Relaxed surfaces of Lu5Cu3O12 (I213)

Miller indices refer to the conventional cell with roughly a = 10.2 Å. A slab's termination, or an adsorbate's site, needn't be the most stable one. Unless it was free, the lattice is the bulk crystal's, which may come from another functional.

A (111) slab (24 Cu, 40 Lu and 96 O atoms), relaxed in r2SCAN+U with the first 59 atoms held:
160
Lattice="14.1784 0 0 7.0892 12.2789 0 0 0 26.7187" pbc="T T F"
O 13.695 4.423 11.81
O 17.678 9.649 11.81
O 11.162 10.486 11.81
O 1.902 0.489 11.949
O 12.804 1.403 11.949
O 6.562 10.387 11.949
O 5.232 0.515 12.022
O 11.117 4.274 12.022
O 4.919 7.491 12.022
Lu 14.178 8.186 12.113
Lu 15.664 5.282 12.224
Lu 10.921 8.352 12.224
Lu 15.951 10.924 12.224
Cu 14.426 2.189 12.257
Cu 8.862 10.97 12.257
Cu 19.248 11.398 12.257
Lu 3.545 1.72 12.574
Lu 10.916 2.21 12.574
Lu 6.807 8.349 12.574
Lu 6.802 1.881 12.693
Lu 9.149 4.95 12.693
Lu 5.317 5.448 12.693
Cu 12.406 5.402 12.661
Cu 17.476 8.043 12.661
Cu 12.654 11.113 12.661
O 10.468 0.027 12.873
O 1.878 3.2 12.873
O 8.921 9.052 12.873
O 8.802 2.726 13.137
O 5.049 3.293 13.137
O 7.417 6.259 13.137
O 17.396 6.137 13.31
O 10.795 6.424 13.31
O 14.344 11.997 13.31
O 14.017 6.355 13.408
O 15.845 8.961 13.408
O 12.674 9.241 13.408
O 14.223 1.922 14.054
O 8.732 11.279 14.054
O 19.581 11.356 14.054
O 3.5 1.463 14.704
O 11.162 2.3 14.704
O 6.606 8.516 14.704
O 6.562 2.201 14.843
O 8.991 4.582 14.843
O 5.715 5.496 14.843
O 12.321 4.608 14.916
O 18.206 8.366 14.916
O 12.008 11.584 14.916
Lu 0 0 15.007
Lu 10.921 0.166 15.119
Lu 1.772 2.738 15.119
Lu 8.574 9.375 15.119
Cu 8.862 2.784 15.151
Cu 5.07 3.213 15.151
Cu 7.337 6.282 15.151
Lu 6.807 0.163 15.468
Lu 10.634 5.813 15.468
Lu 3.827 6.303 15.468
O 7.715 11.711 7.436
O 7.991 10.449 7.733
O 7.334 0.401 8.493
O 3.752 5.701 8.478
O 10.152 6.135 8.496
O 14.224 0.1 8.604
O 5.56 2.507 8.617
O 9.227 3.539 8.608
O 6.475 6.193 8.618
Cu 5.505 0.602 8.705
Cu 10.9 4.452 8.689
Cu 4.842 7.185 8.689
O 3.684 0.188 8.805
O 12.182 3.087 8.786
O 5.382 8.961 8.817
O 12.378 5.557 8.972
O 17.327 7.925 8.961
O 12.802 11.048 8.999
Lu 8.943 1.587 9.421
Lu 4.009 3.73 9.418
Lu 8.317 6.954 9.4
Lu 7.098 4.093 9.506
Cu 16.626 6.395 9.577
Cu 11.403 6.93 9.59
Cu 14.489 11.202 9.588
Lu 13.84 4.226 9.728
Lu 17.769 9.857 9.733
Lu 10.895 10.438 9.705
Lu 12.518 1.238 9.836
Lu 6.856 10.189 9.786
Lu 1.917 0.807 9.852
O 16.007 4.735 10.001
O 10.277 8.3 10.007
O 16.244 11.497 9.996
O 14.468 2.238 10.306
O 19.192 11.4 10.268
O 8.894 10.9 10.351
O 10.612 1.621 10.559
O 3.187 2.295 10.568
O 7.477 8.361 10.568
O 7.599 2.391 10.772
O 5.371 4.503 10.774
O 8.317 5.383 10.763
O 15.647 7.069 10.984
O 12.481 7.454 10.991
O 14.417 10.005 10.983
Cu 12.672 2.924 15.521
Cu 19.491 9.512 15.521
Cu 10.372 12.121 15.52
Lu 13.919 6.009 15.579
Lu 16.196 9.059 15.568
Lu 12.456 9.538 15.589
O 14.442 10.291 15.737
O 15.892 6.925 15.839
O 9.036 7.34 15.845
O 8.936 0.752 15.86
O 3.272 4.168 15.853
O 12.224 7.346 15.876
O 1.704 0.754 16.321
O 12.677 1.112 16.32
O 14.306 3.791 16.269
O 10.289 10.285 16.269
O 6.879 10.424 16.324
O 17.934 10.506 16.274
Lu 7.095 4.085 16.518
O 8.706 3.093 17.32
O 5.412 3.186 17.286
O 7.085 5.984 17.312
O 6.503 0.803 17.552
O 10.243 5.234 17.561
O 4.458 6.289 17.583
O 13.773 6.385 17.848
O 15.993 8.74 17.869
O 12.767 9.61 17.901
Lu 8.571 0.93 17.967
Cu 4.912 1.555 18.036
Cu 10.368 3.474 18.048
Lu 3.628 4.36 17.959
Lu 9.022 6.936 17.953
Cu 15.791 6.883 18.041
Cu 12.252 7.438 17.993
Cu 5.941 7.252 18.058
Cu 14.568 9.975 18.154
Lu 1.974 0.832 18.445
Lu 12.474 1.307 18.443
Lu 14.104 4.15 18.372
Lu 6.822 10.157 18.45
Lu 17.728 10.18 18.379
Lu 10.707 10.255 18.375
O 4.093 0.021 18.494
O 12.102 3.555 18.517
O 19.212 8.727 18.539
O 10.608 8.133 18.607
O 10.385 1.75 18.713
O 3.423 2.4 18.725
O 15.977 5.12 18.661
O 7.435 8.113 18.718
O 15.888 11.234 18.689
O 14.445 2.051 18.886
O 8.702 11.043 18.906
O 19.38 11.508 18.893

A (100) slab (18 Cu, 30 Lu and 72 O atoms), relaxed in r2SCAN+U:
120
Lattice="10.0257 0 0 0 10.0257 0 0 0 30.2785" pbc="T T F"
O 1.338 3.531 7.531
Lu 2.816 4.777 7.484
Lu 9.946 7.268 8.109
O 1.859 6.364 8.291
Cu 2.479 9.904 8.388
O 6.248 3.58 8.67
O 3.259 1.455 8.797
Cu 4.807 2.512 8.796
O 1.136 8.825 8.804
O 3.828 8.767 8.804
O 9.542 1.326 8.876
O 6.128 6.536 8.927
O 8.627 8.757 8.865
O 3.705 4.003 9.145
O 5.973 1.165 9.183
Lu 1.289 2.559 9.4
O 9.172 6.137 9.603
Lu 7.705 2.321 9.764
Cu 9.639 9.894 10.023
Lu 5.49 5.021 10.144
Lu 2.556 7.528 10.063
Lu 7.487 7.458 10.155
O 9.437 3.569 10.25
Lu 4.549 0.078 10.352
Cu 0.172 5.132 10.726
O 0.867 0.906 10.894
O 3.952 6.285 11.145
O 6.054 8.783 11.2
O 1.036 6.641 11.447
O 1.386 3.957 11.522
O 9.125 8.552 11.473
O 8.222 1.274 11.574
O 6.488 3.467 11.555
O 6.806 5.997 11.62
O 3.119 8.986 11.552
O 3.664 1.52 11.722
Lu 9.95 2.4 12.254
Cu 5.025 7.516 12.354
Cu 2.47 0.301 12.629
Cu 7.528 4.688 12.652
Lu 2.572 5.422 12.67
Lu 7.519 9.633 12.66
Cu 0.056 7.603 12.786
Lu 5.082 2.497 13.045
O 8.408 5.964 13.619
O 4.034 6.706 13.644
O 6.015 8.323 13.64
O 1.278 1.528 13.727
O 8.759 3.48 13.729
O 1.669 9.052 13.657
O 6.606 1.074 14.027
O 3.51 3.926 13.953
O 1.121 6.341 14.084
O 8.975 8.686 14.071
O 4.096 1.018 14.347
O 6.022 4.025 14.319
Lu 7.387 7.304 14.936
Lu 2.693 7.714 14.99
Lu 0.395 0 15.139
Cu 5.379 0 15.139
Cu 4.725 5.013 15.139
Lu 9.692 5.013 15.139
Lu 2.693 2.312 15.289
Lu 7.387 2.722 15.343
O 4.096 9.007 15.932
O 6.022 6.001 15.96
O 8.975 1.339 16.207
O 1.121 3.685 16.195
O 3.51 6.099 16.325
O 6.606 8.952 16.252
O 8.759 6.545 16.55
O 1.669 0.974 16.621
O 6.015 1.703 16.638
O 4.034 3.32 16.634
O 1.278 8.498 16.551
O 8.408 4.062 16.66
Lu 5.082 7.528 17.234
Cu 0.056 2.423 17.492
Lu 7.519 0.392 17.619
Lu 2.572 4.604 17.609
Cu 7.528 5.337 17.627
Cu 2.47 9.724 17.65
Cu 5.025 2.509 17.925
Lu 9.95 7.626 18.024
O 3.664 8.505 18.557
O 3.119 1.04 18.726
O 6.806 4.028 18.658
O 6.488 6.559 18.723
O 8.222 8.752 18.705
O 9.125 1.474 18.805
O 1.036 3.384 18.832
O 1.386 6.069 18.757
O 6.054 1.243 19.079
O 3.952 3.741 19.133
O 0.867 9.12 19.385
Cu 0.172 4.893 19.552
Lu 4.549 9.948 19.926
O 9.437 6.457 20.028
Lu 7.487 2.567 20.123
Lu 5.49 5.005 20.135
Lu 2.556 2.498 20.216
Cu 9.639 0.132 20.256
Lu 7.705 7.705 20.515
O 9.172 3.889 20.675
Lu 1.289 7.467 20.879
O 3.705 6.023 21.133
O 5.973 8.861 21.095
O 8.627 1.268 21.413
O 6.128 3.489 21.351
O 9.542 8.699 21.403
O 1.136 1.201 21.475
O 3.828 1.259 21.475
Cu 4.807 7.514 21.482
O 3.259 8.571 21.481
O 6.248 6.446 21.609
Cu 2.479 0.122 21.891
O 1.859 3.662 21.987
Lu 9.946 2.757 22.169
O 1.338 6.494 22.747
Lu 2.816 5.248 22.795

A (211) slab (18 Cu, 30 Lu and 72 O atoms), relaxed in r2SCAN+U with the first 44 atoms held:
120
Lattice="8.6825 0 0 0 14.1784 0 0 0 27.3761" pbc="T T F"
Lu 4.107 5.317 11.524
O 2.126 12.346 11.512
Cu 4.139 12.406 11.57
Cu 4.543 2.02 11.713
O 5.937 12.276 11.879
O 1.862 5.423 11.986
Cu 4.139 8.614 11.999
O 5.937 8.947 11.956
O 2.126 8.594 12.08
O 6.799 1.374 12.184
O 5.193 3.711 12.597
Cu 7.437 13.931 12.736
O 4.756 6.923 12.906
Lu 6.889 10.634 12.879
Lu 7.351 3.262 13.042
Lu 7.001 7.376 13.045
O 1.01 0.483 13.06
O 0.798 3.061 13.209
O 3.904 1.687 13.394
O 3.832 12.536 13.368
O 7.65 5.377 13.745
O 8.185 12.3 13.655
Lu 1.682 12.693 13.737
O 8.185 9.129 13.934
Lu 1.213 5.03 14.068
Cu 1.649 1.772 14.188
Lu 1.682 8.862 14.234
O 3.832 9.259 14.282
O 6.587 14.134 14.342
Lu 4.457 0 14.599
Lu 4.576 3.258 14.76
O 5.937 10.678 14.801
O 2.299 6.762 14.923
O 2.126 10.961 15.045
O 6.726 3.017 15.08
O 2.397 3.383 15.141
Lu 4.457 7.372 15.089
Cu 4.139 10.881 15.068
O 2.299 0.162 15.21
O 6.587 7.617 15.179
O 5.02 5.257 15.605
Lu 7.001 12.406 15.617
Cu 7.033 5.317 15.663
Cu 7.437 9.109 15.806
O 5.634 5.431 7.544
O 3.67 1.808 7.588
O 3.964 7.877 7.625
O 6.523 1.149 7.996
Lu 4.608 3.583 8.346
Cu 2.351 8.357 8.31
O 2.747 10.122 8.517
Cu 2.207 1.929 8.628
Cu 4.504 6.438 8.665
O 2.19 0.119 8.828
O 6.601 14.08 8.778
O 2.54 3.755 8.937
Lu 4.401 0.255 8.971
Lu 4.811 9.526 9.007
O 6.75 10.382 8.968
O 0.624 5.643 9.108
O 6.311 7.898 9.134
Lu 7.189 5.922 9.22
O 0.909 8.654 9.291
Cu 0.79 3.922 9.631
O 4.639 12.335 9.714
O 5.203 5.146 9.826
O 0.837 2.079 9.87
Lu 7.343 1.602 10.049
O 5.199 2.266 9.988
O 3.429 7.037 10.033
Cu 7.436 9.024 10.047
Lu 6.871 12.237 9.984
O 7.73 3.883 10.229
Lu 1.784 10.316 10.541
Lu 1.333 6.967 10.717
O 3.921 10.013 10.915
Lu 1.605 0.207 10.954
O 3.762 0.541 11.047
O 7.907 7.305 11.038
O 8.247 10.501 11.023
O 8.171 13.795 10.954
Cu 7.052 1.522 16.079
O 4.757 12.475 16.09
O 5.083 1.509 16.173
O 0.391 5.439 16.182
O 0.125 1.961 16.301
O 0.869 8.408 16.468
Cu 2.114 6.437 16.753
O 7.965 10.835 16.782
O 7.539 14.067 16.999
Lu 1.311 3.516 17.124
O 3.745 7.509 17.129
Lu 1.484 10.332 17.148
Lu 1.254 0.296 17.231
O 3.579 10.105 17.265
O 6.792 8.637 17.45
O 6.826 5.349 17.618
Lu 8.19 7.054 17.557
O 2.472 1.891 17.891
O 2.05 12.451 17.923
Lu 4.739 5.815 18.026
Lu 4.17 12.031 18.142
Lu 4.55 1.712 18.232
O 2.485 5.209 18.241
Cu 4.449 8.856 18.26
Cu 6.858 3.747 18.605
O 5.023 3.779 18.67
O 0.025 3.918 18.902
Lu 7.292 10.184 18.877
O 4.977 13.891 18.854
O 6.675 2.028 19.123
O 5.186 10.393 19.145
Lu 7.113 14.172 19.124
O 5.239 7.5 19.224
O 0.755 10.441 19.182
Cu 0.649 12.277 19.188
O 0.578 14.093 19.272
O 0.263 6.973 19.459
O 7.561 12.157 19.709
Lu 1.175 5.302 19.841

A (110) slab (12 Cu, 20 Lu and 48 O atoms), relaxed in r2SCAN+U with the first 31 atoms held:
80
Lattice="8.6825 0 0 -2.8942 8.1859 0 0 0 28.5718" pbc="T T F"
O 5.02 6.819 11.622
O 5.291 0.775 11.669
O 0.148 7.186 11.692
Lu 1.213 5.282 11.85
O 7.914 2.166 13.007
Cu 1.245 2.189 13.087
O 5.193 3.811 13.169
Lu 3.995 0 13.335
O 3.043 1.922 13.29
O 2.397 6.355 13.496
Lu -1.332 4.256 13.617
Lu 4.576 5.974 13.622
O 0.798 4.423 13.818
O -1.957 6.294 13.863
O 0.937 1.403 14.709
O 5.291 1.055 14.84
Cu 4.543 2.927 14.86
O 0.148 7.263 15.022
Lu 7.47 1.355 15.107
Cu 1.649 5.402 15.107
O 3.904 4.608 15.192
Cu -1.649 7.306 15.355
O 5.02 7.386 15.375
O 6.799 3.398 15.505
O 3.692 2.3 16.352
O 1.01 4.274 16.396
Lu 4.107 0.166 16.592
Lu 1.562 2.21 16.597
O 2.299 6.424 16.718
O 6.587 5.556 16.924
Lu 4.457 5.813 16.879
O 3.955 5.006 7.794
O 5.822 3.09 8.007
Lu 1.856 5.513 8.05
O 1.498 0.352 8.089
O 1.062 7.58 8.225
O -0.153 5.161 8.309
Cu 3.994 3.252 8.4
Cu -0.698 6.953 8.375
O 2.185 3.437 8.462
Cu 6.527 1.587 8.636
O -2.234 6.331 9.044
O 3.951 8.183 9.292
Lu 7.011 4.298 9.528
O 3.786 1.684 9.625
Lu 1.488 1.759 9.57
Lu 4.489 6.15 9.61
O -0.789 2.27 9.729
Cu 1.632 8.117 9.918
O 2.268 6.209 10.079
O 4.993 4.234 10.399
O 0.974 0.499 11.298
Lu 7.487 0.78 11.352
O 1.822 3.167 11.45
O -1.001 4.994 11.523
Lu 4.097 2.741 11.577
Cu -1.64 6.891 11.564
O 1.882 0.03 17.012
Cu -1.252 3.949 17.119
O -0.613 2.111 17.229
O 4.925 7.516 18.192
Lu 1.617 4.946 18.368
O 4.714 0.919 18.633
O 2.2 2.772 18.718
O 3.835 4.719 18.734
Lu -1.783 6.876 18.654
Cu 4.128 2.845 18.786
O -0.53 4.882 18.812
Lu 7.068 1.122 19.035
O 5.908 3.042 19.01
O -0.683 8.035 20.047
O 2.017 6.157 20.073
Cu 3.881 6.182 20.066
O 5.737 5.83 20.321
Lu 6.968 4.107 20.358
Lu 1.693 1.787 20.545
O -0.456 2.323 20.477
Lu 4.337 0.06 20.566
O 3.662 7.926 20.696
O 3.561 1.846 21.369
